Relaxed structures: amorphous Mg54Ti21Fe18Ni7

A learned potential made each cell by melting and quenching, and DFT then relaxed it at 0 K.

A cell of the glass, with its volume free (18 Fe, 54 Mg, 7 Ni and 21 Ti atoms), relaxed in r2SCAN:
100
Lattice="12.2566 0 0 0 12.2566 0 0 0 12.2566" pbc="T T T"
Mg 4.36 7.717 0
Mg 7.236 2.702 0.101
Ti 2.356 1.75 0.29
Mg 9.746 4.484 0.339
Ti 12.009 8.816 0.279
Ti 10.826 11.673 0.296
Mg 7.932 11.957 0.377
Fe 11.832 1.742 0.552
Fe 2.772 4.216 0.554
Fe 0.971 11.653 0.703
Fe 11.689 6.388 1.098
Ti 1.859 6.462 1.09
Mg 5.393 10.496 1.103
Ti 0.182 4.025 1.181
Fe 9.707 9.411 1.236
Ti 9.673 1.965 1.727
Mg 4.867 2.386 1.905
Mg 4.729 5.334 1.913
Fe 1.697 8.838 1.899
Mg 6.841 7.574 1.99
Fe 1.367 1.329 2.295
Mg 7.582 4.492 2.307
Ni 7.63 9.999 2.279
Mg 3.085 11.518 2.508
Fe 11.402 0.413 2.646
Mg 9.511 6.699 2.577
Ti 12.171 10.446 2.706
Ti 2.361 3.622 2.874
Mg 4.196 8.548 2.925
Ti 9.361 11.523 2.873
Fe 10.263 4.205 3.103
Mg 6.592 0.141 3.161
Ti 12.203 7.509 3.278
Fe 0.222 5.012 3.51
Ti 11.909 2.492 3.681
Mg 2.761 6.272 4.021
Mg 9.618 9.05 4.159
Mg 3.947 1.504 4.505
Mg 6.458 3.074 4.54
Ti 1.277 0.371 4.607
Ni 4.107 4.098 4.591
Mg 1.869 9.308 4.598
Mg 6.512 9.595 4.56
Mg 9.237 1.73 4.663
Mg 5.914 6.095 4.676
Fe 8.717 4.921 4.805
Ni 10.584 6.475 4.97
Ni 8.536 11.258 5.15
Ti 11.02 11.631 5.242
Mg 1.726 3.323 5.667
Ti 10.894 4.024 5.699
Mg 0.721 6.137 5.932
Mg 3.812 11.13 5.891
Mg 6.594 0.387 6.173
Mg 8.38 7.33 6.191
Fe 11.917 1.425 6.266
Mg 4.037 8.119 6.275
Mg 11.716 8.743 6.313
Fe 0.946 11.071 6.302
Mg 8.206 3.436 7.033
Mg 4.798 2.885 7.098
Mg 3.489 5.321 7.18
Mg 9.272 0.552 7.414
Mg 9.329 9.981 7.51
Mg 2.051 0.987 7.565
Mg 6.26 9.742 7.573
Mg 6.491 5.668 7.815
Mg 10.686 6.228 7.842
Ti 11.87 11.477 8.17
Mg 10.762 2.63 8.444
Mg 4.851 0.249 8.519
Mg 0.917 4.076 8.522
Mg 1.479 7.048 8.543
Mg 2.246 9.877 8.559
Mg 4.543 7.441 9.239
Mg 8.212 7.877 9.266
Mg 6.6 2.654 9.525
Ni 4.791 4.662 9.458
Ti 11.551 8.716 9.549
Mg 7.663 11.664 9.702
Mg 9.039 4.672 9.806
Ti 3.319 2.7 9.877
Ni 10.235 11.982 9.886
Mg 0.22 1.191 10.288
Mg 5.025 10.15 10.334
Mg 2.598 12.098 10.312
Ti 2.906 5.459 10.735
Ni 11.278 3.495 10.796
Fe 0.285 10.582 10.757
Ti 12.19 5.896 10.949
Fe 9.961 9.892 10.947
Ti 9.691 1.725 11.078
Fe 1.605 7.852 11.1
Fe 1.297 3.524 11.163
Mg 6.53 5.751 11.283
Mg 5.122 0.732 11.563
Fe 4.727 3.568 11.684
Mg 9.618 7.233 11.721
Mg 7.427 9.119 11.852
Ti 2.535 9.973 12.111

A cell of the glass, with its volume free (18 Fe, 54 Mg, 7 Ni and 21 Ti atoms), relaxed in r2SCAN:
100
Lattice="12.2267 0 0 0 12.2267 0 0 0 12.2267" pbc="T T T"
Fe 4.818 6.919 0.006
Mg 3.412 1.792 0.165
Mg 7.635 2.386 0.181
Mg 10.148 4.72 0.227
Ti 7.28 8.08 0.152
Fe 7.282 10.33 0.171
Ti 3.295 10.865 0.262
Ni 10.352 0.129 0.368
Ti 0.351 10.804 0.528
Ti 9.814 9.754 0.63
Mg 0.385 1.5 0.753
Ti 1.978 8.028 0.774
Ti 11.184 7.351 1.291
Mg 5.514 3.944 1.634
Mg 0.547 4.872 1.797
Ti 4.638 8.621 1.771
Fe 5.583 10.903 1.841
Mg 8.113 12.119 1.772
Mg 9.997 2.283 1.897
Ni 8.161 4.347 1.954
Ti 8.754 6.738 2.13
Fe 6.406 6.781 2.065
Fe 0.123 9.129 2.222
Fe 2.421 9.869 2.298
Mg 2.028 0.132 2.716
Ti 5.024 0.875 2.709
Mg 3.698 5.913 2.725
Ti 7.389 9.259 2.704
Mg 2.728 3.039 2.83
Mg 10.886 11.687 2.854
Ni 9.867 8.998 2.981
Mg 7.439 2.367 3.494
Mg 10.173 4.66 3.73
Mg 0.106 2.298 3.905
Mg 2.263 7.991 4.119
Mg 7.143 5.189 4.174
Mg 4.232 10.462 4.281
Mg 6.924 11.586 4.379
Mg 11.417 7.59 4.476
Mg 0.565 10.238 4.534
Mg 5.428 7.661 4.575
Mg 4.763 3.566 4.841
Mg 0.817 5.245 4.901
Mg 8.615 7.663 5.032
Mg 3.185 0.832 5.273
Mg 9.691 1.39 5.264
Mg 9.576 10.447 5.329
Ni 5.824 1.319 5.438
Mg 0.21 0.289 6.25
Mg 3.308 5.902 6.271
Ti 7.341 2.87 6.418
Mg 1.961 3.017 6.586
Mg 11.292 3.408 6.646
Mg 9.099 5.129 6.556
Fe 1.127 7.794 6.622
Mg 6.889 9.359 6.734
Ni 11.282 6.486 6.926
Ti 2.15 10.342 6.922
Mg 7.721 0.065 7.051
Mg 6.188 5.895 7.058
Mg 4.867 11.763 7.21
Ti 11.551 9.401 7.254
Mg 4.146 8.396 7.637
Mg 4.777 2.494 7.688
Ni 9.213 2.39 7.876
Fe 2.412 0.641 8.073
Mg 9.038 7.586 8.128
Mg 1.02 5.365 8.213
Ti 10.228 0.096 8.32
Fe 9.131 10.247 8.326
Fe 0.701 11.238 8.675
Ti 0.2 1.666 8.853
Mg 7.72 4.373 9.149
Fe 11.521 7.433 9.117
Ti 1.483 8.435 9.06
Mg 10.589 4.825 9.201
Mg 7.093 1.509 9.399
Mg 6.473 10.634 9.477
Ti 3.435 10.678 9.547
Mg 2.67 3.041 9.573
Mg 3.672 6.032 9.56
Mg 6.333 7.491 9.743
Ni 4.197 0.861 9.759
Ti 11.032 9.825 9.999
Fe 1.844 0.486 10.547
Mg 9.963 2.193 10.549
Fe 8.557 9.275 10.451
Fe 11.73 0.048 10.636
Mg 5.267 3.47 10.692
Fe 1.465 10.356 10.79
Ti 8.889 11.683 10.828
Ti 0.478 6.414 11.015
Fe 3.253 8.423 10.951
Mg 0.387 3.545 11.097
Ti 9.759 7.287 11.052
Fe 5.223 9.473 11.614
Mg 5.75 0.159 11.739
Fe 0.001 8.536 11.69
Mg 7.273 5.331 11.931
Mg 2.925 4.911 12.213

A cell of the glass, with its volume free (18 Fe, 54 Mg, 7 Ni and 21 Ti atoms), relaxed in r2SCAN:
100
Lattice="12.2205 0 0 0 12.2205 0 0 0 12.2205" pbc="T T T"
Mg 7.027 8.975 0.114
Mg 3.461 6.409 0.221
Mg 0.466 6.974 0.374
Mg 1.984 9.483 0.584
Mg 8.329 5.297 0.812
Mg 2.807 1.927 0.888
Mg 11.317 4.266 0.893
Fe 5.109 10.895 1.036
Mg 11.059 10.097 1.211
Mg 7.784 11.982 1.218
Mg 5.336 4.215 1.254
Ti 4.615 8.6 1.717
Ni 7.349 2.525 1.911
Ni 0.455 2.314 1.978
Mg 2.178 4.459 2.048
Mg 0.976 12.074 1.984
Mg 10.325 1.201 2.237
Ti 6.501 6.882 2.344
Mg 8.81 8.556 2.435
Mg 5.189 0.774 2.725
Mg 11.043 6.654 2.864
Mg 2.12 7.374 3.023
Ti 9.342 3.876 3.121
Fe 4.414 5.978 3.063
Ti 6.325 10.231 3.146
Fe 7.058 4.565 3.234
Mg 3.306 10.568 3.41
Mg 12.148 4.055 3.76
Mg 0.379 9.579 3.802
Mg 9.295 10.977 3.841
Ti 7.718 1.638 4.042
Mg 2.37 1.913 4.035
Fe 8.505 6.243 4.015
Mg 4.953 3.403 4.06
Fe 4.594 8.091 4.179
Mg 11.898 0.894 4.574
Ti 6.983 8.239 4.811
Fe 5.956 5.894 4.865
Ni 7.05 11.705 5.09
Fe 9.919 2.747 5.163
Mg 2.796 5.162 5.236
Mg 10.02 8.148 5.223
Ti 7.797 4.035 5.614
Mg 0.452 6.908 5.603
Fe 2.611 8.608 5.655
Mg 5.046 1.034 5.808
Ti 10.197 5.284 5.796
Mg 4.943 10.163 5.975
Ti 9.174 0.545 6.105
Mg 11.293 10.611 6.143
Mg 1.934 11.221 6.213
Mg 0.368 3.397 6.345
Ti 4.532 7.184 6.515
Mg 8.523 9.957 6.848
Mg 5.236 4.155 6.99
Fe 7.469 2.104 7.092
Mg 7.618 6.631 7.051
Mg 2.442 1.643 7.38
Ni 2.267 6.747 7.535
Ti 11.671 0.925 7.566
Ti 9.896 3.051 7.646
Mg 6.75 11.891 7.803
Ti 0.768 8.841 7.886
Fe 3.317 8.881 8.046
Fe 9.684 5.387 8.177
Ti 12.158 5.549 8.188
Ti 10.36 7.817 8.282
Fe 7.625 4.1 8.378
Mg 2.587 4.354 8.398
Fe 9.522 0.061 8.473
Mg 6.136 8.905 8.482
Fe 11.011 10.377 8.624
Mg 3.775 11.447 8.655
Mg 5.129 1.997 9.021
Fe 0.298 2.777 8.985
Ti 0.762 11.816 9.439
Mg 4.875 6.259 9.46
Ti 8.08 1.722 9.57
Fe 10.573 1.893 9.877
Ti 1.808 7.222 9.886
Mg 8.717 9.756 9.86
Mg 7.938 6.634 10.026
Ni 2.009 9.769 10.025
Fe 2.157 1.78 10.124
Fe 11.565 6.715 10.107
Ti 10.25 4.346 10.252
Ti 11.853 9.259 10.548
Mg 6.315 11.361 10.667
Mg 6.765 4.109 10.908
Mg 1.016 4.48 10.95
Mg 4.351 8.96 10.936
Mg 3.82 3.799 11.01
Mg 10.217 11.855 11.129
Mg 3.175 11.799 11.493
Ti 0.107 1.694 11.729
Ni 0.547 11.355 11.721
Mg 9.869 7.567 12.011
Mg 5.708 1.542 12.083
Ni 6.023 6.53 12.12
Mg 9.07 2.41 12.211

A cell of the glass, with its volume free (18 Fe, 54 Mg, 7 Ni and 21 Ti atoms), relaxed in r2SCAN:
100
Lattice="12.2521 0 0 0 12.2521 0 0 0 12.2521" pbc="T T T"
Ti 1.702 8.29 0.11
Mg 9.363 10.842 0.095
Mg 4.213 1.504 0.277
Fe 0.854 10.714 0.26
Mg 6.582 12.161 0.458
Ti 4.309 7.437 0.844
Ti 3.613 10.703 0.859
Mg 11.319 3.879 1.203
Mg 1.777 5.38 1.163
Mg 7.092 6.078 1.228
Mg 6.731 9.135 1.18
Mg 9.121 1.242 1.308
Fe 11.193 9.192 1.265
Ni 9.814 6.071 1.419
Mg 1.723 0.591 1.86
Ni 3.233 3.239 2.036
Ti 11.399 11.44 2.264
Mg 5.828 2.869 2.402
Ti 0.044 7.328 2.501
Ti 1.425 9.883 2.519
Mg 8.632 4.004 2.571
Ti 4.146 5.389 2.739
Fe 2.666 7.403 2.717
Ti 9.606 7.772 2.946
Fe 5.539 7.22 2.995
Mg 8.713 10.687 3.065
Ti 4.266 9.146 3.244
Mg 5.728 11.609 3.255
Mg 1.215 3.099 3.632
Mg 3.621 1.312 3.758
Mg 10.735 1.963 3.754
Fe 11.385 9.64 3.849
Mg 10.949 5.153 3.937
Fe 3.096 10.986 4.08
Mg 7.698 1.453 4.276
Ti 1.685 6.026 4.559
Ti 0.927 11.828 4.596
Mg 6.656 5.368 4.652
Mg 7.2 8.386 4.663
Fe 4.054 6.932 4.926
Fe 11.797 7.572 4.86
Ti 1.867 8.802 4.976
Mg 3.874 3.91 5.06
Ni 9.585 9.306 5.37
Mg 10.282 11.783 5.438
Ni 0.002 1.462 5.725
Mg 7.407 11.064 5.785
Mg 8.859 3.673 5.942
Ti 4.769 9.392 6.032
Fe 12.221 9.771 6.13
Mg 5.148 0.648 6.172
Mg 9.549 6.868 6.151
Mg 0.177 3.951 6.353
Ti 2.808 10.952 6.529
Mg 2.389 1.809 6.691
Ni 7.61 1.41 6.801
Fe 2.963 7.924 7.028
Mg 5.883 3.358 7.136
Mg 10.301 1.638 7.382
Mg 5.364 6.694 7.39
Mg 0.269 6.929 7.39
Ti 0.26 11.918 7.417
Mg 2.839 5.161 7.506
Mg 7.538 8.879 7.793
Ti 10.536 9.721 7.803
Fe 5.38 11.059 8
Mg 7.916 5.644 8.209
Mg 8.203 11.812 8.341
Ti 1.29 9.463 8.368
Mg 10.618 4.538 8.587
Ti 4.242 9.26 8.863
Ti 3.048 11.978 8.894
Mg 8.16 2.684 8.983
Mg 0.543 1.927 9.292
Mg 10.173 7.343 9.416
Mg 5.887 1.073 9.501
Mg 3.397 2.794 9.623
Ti 10.55 11.934 9.733
Mg 5.763 4.662 9.819
Fe 0.65 11.463 9.88
Mg 0.994 4.975 10.024
Ni 0.88 7.653 9.959
Fe 9.316 9.779 9.983
Mg 3.381 6.846 10.186
Mg 6.797 10.446 10.427
Mg 6.685 7.506 10.591
Fe 2.406 9.93 10.673
Ni 8.458 0.571 10.829
Ti 11.642 9.438 10.819
Fe 4.36 11.486 10.836
Mg 10.214 2.651 10.917
Mg 8.86 5.296 11.234
Fe 2.199 0.128 11.394
Fe 4.521 9.155 11.429
Mg 7.168 2.798 11.855
Mg 11.588 6.585 11.9
Mg 11.824 0.695 12.08
Mg 1.622 2.809 12.123
Mg 4.354 4.464 12.249
Fe 9.335 8.083 12.164

A cell of the glass, with its volume free (18 Fe, 54 Mg, 7 Ni and 21 Ti atoms), relaxed in r2SCAN:
100
Lattice="12.2596 0 0 0 12.2596 0 0 0 12.2596" pbc="T T T"
Fe 9.84 5.467 0.176
Mg 9.301 11.112 0.329
Mg 8.909 2.468 0.522
Fe 12.248 5.745 0.517
Mg 3.598 2.388 0.661
Mg 2.829 6.305 0.799
Mg 8.005 7.64 0.948
Mg 2.366 11.993 1.024
Mg 6.709 0.481 1.306
Mg 11.794 1.183 1.291
Ti 1.093 3.646 1.389
Ni 4.769 10.987 1.394
Ti 5.672 5.442 1.547
Mg 0.815 8.494 1.654
Fe 8.105 4.974 1.897
Mg 5.176 8.416 1.874
Fe 6.128 3.092 2.059
Ti 10.76 3.962 2.366
Mg 10.437 6.824 2.514
Ni 1.765 1.77 2.798
Mg 9.37 0.513 3.042
Mg 4.225 0.716 3.005
Fe 8.27 2.948 3.04
Mg 3.462 4.001 3.005
Mg 10.093 9.769 2.986
Mg 0.94 5.923 3.277
Mg 0.628 11.38 3.268
Mg 3.378 10.105 3.419
Mg 6.677 10.555 3.358
Mg 7.218 7.199 3.842
Ni 8.986 5.245 4.002
Mg 3.945 6.763 4.042
Ti 6.857 1.545 4.288
Mg 11.75 1.66 4.301
Ni 1.045 3.635 4.284
Ti 6.491 4.317 4.374
Fe 4.708 2.642 4.734
Mg 1.065 8.556 4.705
Fe 11.088 4.83 4.941
Ti 9.235 3.01 5.291
Mg 10.536 7.652 5.405
Mg 2.268 1.479 5.528
Mg 8.639 11.421 5.561
Mg 5.077 9.087 5.843
Mg 4.99 12.179 5.824
Ti 2.712 4.468 5.875
Fe 0.598 6.091 6.007
Mg 11.563 10.885 5.985
Ti 8.584 5.637 6.315
Mg 7.906 8.69 6.302
Ni 10.335 1.192 6.442
Ti 12.242 3.328 6.633
Mg 5.481 5.881 6.633
Mg 2.319 10.488 6.612
Mg 2.926 7.314 6.93
Ti 4.815 2.858 7.128
Fe 7.241 3.794 7.051
Mg 7.524 1.299 7.187
Fe 10.915 5.472 7.411
Ni 9.943 9.614 7.414
Ti 0.201 8.119 7.615
Mg 0.189 0.739 8.062
Ti 9.792 3.044 8.099
Fe 1.908 2.88 8.24
Fe 3.431 4.669 8.238
Mg 6.468 10.996 8.218
Mg 3.442 0.405 8.323
Ti 1.075 5.51 8.338
Mg 9.551 11.956 8.325
Ti 9.875 7.555 8.392
Mg 6.604 7.711 8.706
Ti 8.343 5.384 8.958
Mg 4.126 9.432 9.033
Fe 5.721 1.663 9.16
Ti 5.704 4.662 9.34
Fe 12.043 3.388 9.413
Mg 11.324 10.076 9.527
Fe 7.64 2.94 9.552
Mg 3.464 6.648 9.899
Mg 1.767 10.864 9.904
Ti 3.706 2.823 9.995
Mg 8.523 9.595 9.975
Ti 11.024 5.65 10.186
Mg 7.652 0.353 10.555
Fe 9.642 3.745 10.556
Ni 8.567 7.049 10.619
Mg 10.641 1.166 10.656
Mg 0.929 7.785 10.703
Ti 1.563 4.491 10.907
Mg 1.254 1.516 10.979
Mg 4.506 12.238 11.136
Mg 5.737 7.205 11.399
Ti 6.109 2.684 11.546
Fe 4.525 4.597 11.635
Ti 7.541 4.977 11.654
Mg 10.565 8.176 11.945
Fe 11.521 3.521 12
Mg 6.418 10.093 11.951
Mg 3.347 9.404 12.071
Mg 12.191 10.772 12.25

A cell of the glass, with its volume free (18 Fe, 54 Mg, 7 Ni and 21 Ti atoms), relaxed in r2SCAN:
100
Lattice="12.2649 0 0 0 12.2649 0 0 0 12.2649" pbc="T T T"
Mg 7.749 7.266 0.146
Ni 6.009 0.296 0.161
Fe 7.47 2.478 0.608
Mg 2.438 3.205 0.601
Mg 8.503 12.154 0.559
Fe 5.179 2.621 0.743
Mg 0.743 5.849 1.035
Ti 9.429 4.745 1.054
Mg 4.145 5.24 1.449
Mg 11.235 0.234 1.622
Mg 11.766 3.198 1.617
Mg 3.904 0.318 1.67
Fe 10.097 7.155 1.671
Mg 6.427 10.389 1.677
Mg 2.771 8.052 1.82
Ti 12.086 8.354 2.029
Mg 1.474 10.807 2.108
Fe 9.213 2.113 2.188
Ni 10.614 10.111 2.157
Mg 5.726 7.59 2.455
Fe 8.501 8.864 2.46
Ti 6.553 1.072 2.614
Ti 7.038 3.851 2.564
Mg 1.52 1.488 2.95
Ti 8.241 6.485 3.209
Ti 4.211 2.826 3.264
Fe 9.376 4.089 3.431
Mg 1.8 4.534 3.396
Ti 11.172 5.781 3.527
Mg 8.823 11.521 3.574
Ni 0.982 6.992 3.669
Mg 4.387 10.246 3.787
Fe 5.383 5.014 3.9
Ti 10.151 8.445 4.098
Ni 4.388 0.594 4.238
Mg 11.064 1.974 4.153
Fe 8.205 1.912 4.449
Mg 11.622 11.137 4.389
Mg 3.538 6.91 4.46
Ti 7.313 9.009 4.677
Mg 1.611 9.222 4.734
Fe 5.995 2.777 4.817
Fe 6.52 6.699 5.045
Ni 2.116 2.512 5.243
Mg 2.106 12.155 5.211
Ti 6.449 0.099 5.333
Ti 7.687 4.548 5.302
Fe 3.662 4.324 5.367
Fe 9.527 6.331 5.362
Ti 0.814 4.52 6.131
Mg 12.165 7.326 6.114
Mg 10.185 3.756 6.213
Ti 4.356 1.983 6.327
Mg 9.427 0.261 6.476
Mg 0.083 1.664 6.717
Mg 4.122 10.782 6.746
Mg 9.848 9.396 6.831
Fe 2.593 6.029 6.885
Mg 4.989 7.758 6.933
Ti 5.437 4.793 6.971
Ti 7.858 7.06 7.008
Mg 7.194 2.361 7.286
Mg 0.184 10.961 7.298
Fe 2.719 3.764 7.542
Mg 7.062 10.002 7.635
Ni 8.127 4.832 7.806
Mg 2.195 8.505 7.813
Mg 10.533 5.926 8.132
Mg 2.506 0.993 8.159
Ni 0.041 3.643 8.349
Mg 5.651 0.155 8.614
Mg 9.73 2.67 8.811
Fe 4.632 2.838 8.844
Ti 1.145 5.83 8.915
Ti 3.902 5.721 9.192
Mg 11.812 8.762 9.161
Fe 6.473 4.18 9.393
Ti 6.574 6.612 9.415
Mg 4.604 9.124 9.459
Mg 8.861 8.422 9.572
Mg 9.474 11.601 9.559
Mg 12.095 1.081 9.651
Mg 2.018 10.885 9.795
Ti 2.172 3.322 9.917
Mg 8.903 5.05 10.388
Ti 6.846 2.016 10.642
Mg 4.018 1.058 10.933
Mg 11.88 4.177 10.932
Mg 6.816 10.498 10.901
Fe 4.438 3.898 11.027
Fe 2.446 5.398 11.11
Mg 1.828 8.042 11.112
Mg 11.097 7.017 11.405
Mg 9.927 2.122 11.722
Mg 4.721 7.242 11.703
Mg 12.113 10.399 11.834
Ti 6.56 4.675 11.928
Mg 1.338 0.703 12.095
Mg 3.879 10.33 12.176
Mg 9.51 9.454 12.255
